Crystal record: Sn2Y2Cu2As3P (Cm)

Sn2Y2Cu2As3P was modelled from MgYCuP2 (P3m1; itself a constructed crystal) by replacing 75% of the P by As in an ordered pattern, then replacing Mg by Sn.

Method
The geometry is from r2SCAN (our DFT code, 500 eV cutoff) under symmetry constraints. Values from PBEsol (our DFT code) and the machine-learned potential PET-MAD-S 1.6 follow a separate relaxation.

Computing times, on virtual CPUs of a shared Intel Xeon server
Method | k-points | One run
r2SCAN (our DFT code) | 6×4×6 | 2.5 min on 2 CPUs
PBEsol (our DFT code) | 6×4×6 | 2.7 min on 1 CPU
MS-PBEl (VASP) | 6×4×6 | not given
r2SCAN+D3(BJ) (our DFT code) | 6×4×6 | 3.9 min on 1 CPU
HISS (our DFT code) | 4×2×4 | 3.7 min on 2 CPUs
HSE06 (our DFT code) | 4×2×4 | 3.6 min on 2 CPUs
PET-MAD-S 1.6 | n/a | under 1 s on 1 CPU
One run is the wall time to compute the 10-atom cell from scratch, at fixed geometry with those k-points, plus any analysis of its bands, orbitals and charges, which differs between methods. Semilocal runs correct the energies, forces and stresses of HISS (our DFT code) and HSE06 (our DFT code) for a coarse k-mesh, and a single run's time leaves them out.

An atom moved by 1.0 Å as the cell relaxed, so its bonds may not be those that it was built with. The cell's proportions changed by 43% as it relaxed. The formation energy's elemental references include orthorhombic P.

Properties
Formation energy (eV/atom): r2SCAN gives −0.694, PBEsol gives −0.610, PET-MAD-S 1.6 gives −0.700
Volume per atom (Å³): r2SCAN gives 22.71, PBEsol gives 21.98, PET-MAD-S 1.6 gives 22.83
Bulk modulus (GPa): PBEsol gives 73, PET-MAD-S 1.6 gives 69
Shear modulus (GPa): PBEsol gives 33, PET-MAD-S 1.6 gives 32

It has no band gap in r2SCAN. It has none in HISS or HSE06 either.

Stability
At 0 K, r2SCAN finds no imaginary vibration at the zone centre.

Structure
The crystal is monoclinic (Cm). Its primitive cell in fractional coordinates:
a, b, c = 4.083, 7.047, 8.235 Å; α, β, γ = 98.09°, 104.35°, 90°
Sn 0.7998 0.2682 0.5996
Sn 0.3023 0.7527 0.6046
As 0.6131 0.8636 0.2262
As 0.1087 0.3623 0.2173
As 0.3889 0.1227 0.7777
P 0.8909 0.6246 0.7818
Cu 0.1393 0.7048 0.2787
Cu 0.6372 0.2065 0.2744
Y 0.0088 0.9925 0.0176
Y 0.5077 0.4987 0.0154